Relaxed surfaces of TlLaSr2O4 (P4/mmm)

Miller indices refer to the conventional cell with roughly a = 5.2 Å, c = 5.2 Å. A slab's termination, or an adsorbate's site, needn't be the most stable one. Unless it was free, the lattice is the bulk crystal's, which may come from another functional.

A (001) slab (3 La, 12 O, 6 Sr and 3 Tl atoms), relaxed in r2SCAN with the first 8 atoms held:
24
Lattice="5.1695 0 0 0 5.1695 0 0 0 28.7792" pbc="T T F"
O 0 0 13.076
Sr 2.585 0 13.076
Sr 0 2.585 13.076
O 2.585 2.585 13.076
Tl 0 0 15.704
O 2.585 0 15.704
O 0 2.585 15.704
La 2.585 2.585 15.704
O 0 0 7.402
Sr 2.585 0 7.831
Sr 0 2.585 7.831
O 2.585 2.585 8.19
Tl 0 0 10.367
O 2.585 0 10.476
O 0 2.585 10.476
La 2.585 2.585 10.481
Sr 2.585 0 18.34
Sr 0 2.585 18.34
O 2.585 2.585 18.323
O 0 0 18.555
O 2.585 0 20.743
O 0 2.585 20.743
La 2.585 2.585 20.859
Tl 0 0 21.347

A (211) slab (5 La, 20 O, 10 Sr and 5 Tl atoms), relaxed in r2SCAN with the first 16 atoms held:
40
Lattice="7.372 0 0 -0.1218 9.003 0 0 0 25.1628" pbc="T T F"
O 1.813 4.477 10.994
O 5.499 4.477 10.994
Sr 1.752 8.979 10.994
La 5.438 8.979 10.994
Tl 0 2.968 12.052
Sr 3.686 2.968 12.052
O -0.061 7.47 12.052
O 3.625 7.47 12.052
O 1.873 1.46 13.11
O 5.559 1.46 13.11
La 1.813 5.961 13.11
Sr 5.499 5.961 13.11
O 0 4.452 14.169
O 3.686 4.452 14.169
Sr -0.061 8.954 14.169
Tl 3.625 8.954 14.169
O 3.346 2.185 7.643
Tl 7.191 8.846 7.726
Sr 3.517 8.853 7.863
O 0.014 4.121 8.24
Sr 5.431 2.918 8.806
La 1.663 2.903 8.894
O 1.589 7.84 8.867
O 5.423 7.711 9.077
Tl 3.729 5.802 9.631
O 7.257 1.302 9.733
Sr -0.04 5.988 9.689
O 3.83 1.279 10.268
O 1.501 7.335 14.924
La 5.785 2.977 14.997
Sr 2.086 2.547 15.642
O 7.049 1.317 16.097
O 4.303 3.077 16.691
Sr 3.891 5.545 16.725
O 2.685 0.531 16.948
La 0.971 8.009 17.106
O 5.963 7.192 17.199
Sr 4.958 0.641 17.379
Tl 7.137 5.047 17.778
O 1.826 6.014 17.769

A (100) slab (3 La, 12 O, 6 Sr and 3 Tl atoms), relaxed in r2SCAN with the first 8 atoms held:
24
Lattice="5.1695 0 0 0 5.2557 0 0 0 28.5638" pbc="T T F"
Tl 0 0 12.99
O 2.585 0 12.99
O 0 2.628 12.99
Sr 2.585 2.628 12.99
O 0 0 15.574
La 2.585 0 15.574
Sr 0 2.628 15.574
O 2.585 2.628 15.574
Tl 0 0 7.245
Sr 2.585 2.628 7.708
O 0 2.628 7.948
O 2.585 0 8.132
La 2.585 0 10.295
Sr 0 2.628 10.315
O 0 0 10.407
O 2.585 2.628 10.416
Tl 0 0 18.208
Sr 2.585 2.628 18.224
O 0 2.628 18.278
O 2.585 0 18.59
Sr 0 2.628 20.724
O 2.585 2.628 20.704
La 2.585 0 20.801
O 0 0 21.096

A (110) slab (3 La, 12 O, 6 Sr and 3 Tl atoms), relaxed in r2SCAN with the first 12 atoms held:
24
Lattice="5.2557 0 0 0 7.3108 0 0 0 26.6062" pbc="T T F"
O 0 1.828 11.475
Sr 2.628 1.828 11.475
O 0 5.483 11.475
Sr 2.628 5.483 11.475
Tl 0 0 13.303
O 2.628 0 13.303
La 0 3.655 13.303
O 2.628 3.655 13.303
O 0 1.828 15.131
Sr 2.628 1.828 15.131
O 0 5.483 15.131
Sr 2.628 5.483 15.131
Sr 2.628 5.394 8.042
O 0 5.798 8.125
Tl 0 3.392 9.209
O 2.628 3.819 9.744
O 2.628 7.16 9.747
La 0 7.185 9.82
La 0 7.185 16.786
O 2.628 3.819 16.862
O 2.628 7.16 16.859
Tl 0 3.392 17.397
O 0 5.798 18.481
Sr 2.628 5.394 18.564
